Relaxed structures: Im-3m Cs(110) on Pm-3m NdCd(110)

3 cells of Cs(110) on 4 of NdCd(110), with [1-1-1] along [1-10]; the film is strained by +1.3% and +1.3% in the plane and −0.8% along its normal. The learned potential PET-MAD placed the film on the substrate, for up to three pairs of terminations. DFT then relaxed up to 6 Å on each side of the interface, with the rest of the substrate held and the rest of the film rigid, and the same atoms of each slab alone.

The interface (Cd20Cs9Nd20), relaxed in r2SCAN+rVV10:
49
Lattice="0 5.4061 0 -15.2907 0 0 0 0 38.4" pbc="T T F"
Nd -11.471 5.405 7.491
Nd -7.648 5.405 7.491
Nd -3.825 5.405 7.491
Nd -0.003 5.405 7.491
Cd -13.378 2.705 7.792
Cd -9.556 2.705 7.792
Cd -5.733 2.705 7.792
Cd -1.91 2.705 7.792
Cd -13.374 0.004 10.18
Cd -9.552 0.004 10.18
Cd -5.729 0.004 10.18
Cd -1.906 0.004 10.18
Nd -11.475 2.701 10.495
Nd -7.652 2.701 10.495
Nd -3.83 2.701 10.495
Nd -0.007 2.701 10.495
Nd -11.468 0 13.206
Nd -7.645 0 13.206
Nd -3.823 0 13.206
Nd 0 0 13.206
Cd -13.379 2.703 13.206
Cd -9.557 2.703 13.206
Cd -5.734 2.703 13.206
Cd -1.911 2.703 13.206
Cd -13.389 5.402 15.812
Cd -9.547 5.404 15.815
Nd -15.251 2.699 15.925
Nd -11.469 2.7 15.922
Nd -7.686 2.701 15.925
Nd -3.823 2.7 15.851
Cd -5.732 5.404 15.888
Cd -1.916 5.401 15.887
Nd -11.469 0 18.389
Nd -7.675 0.002 18.495
Cd -5.7 2.701 18.509
Cd -1.947 2.702 18.512
Nd -15.262 5.399 18.491
Nd -3.823 5.404 18.573
Cd -13.33 2.7 18.777
Cd -9.608 2.704 18.776
Cs -0.945 2.586 22.118
Cs -6.642 2.789 22.131
Cs -11.448 5.365 22.25
Cs -8.526 1.092 26.63
Cs -13.623 2.894 26.63
Cs -3.429 4.696 26.63
Cs -0.879 1.09 30.944
Cs -5.976 2.892 30.944
Cs -11.073 4.694 30.944

The strained slab of Im-3m Cs(110) alone (Cs9), relaxed in r2SCAN+rVV10:
9
Lattice="0 5.4061 0 -15.2907 0 0 0 0 22.4" pbc="T T F"
Cs -0.817 1.077 6.865
Cs -5.915 2.878 6.865
Cs -11.019 4.67 6.87
Cs -8.44 0.986 11.22
Cs -13.537 2.788 11.22
Cs -3.344 4.59 11.22
Cs -0.794 0.984 15.535
Cs -5.891 2.786 15.535
Cs -10.988 4.588 15.535
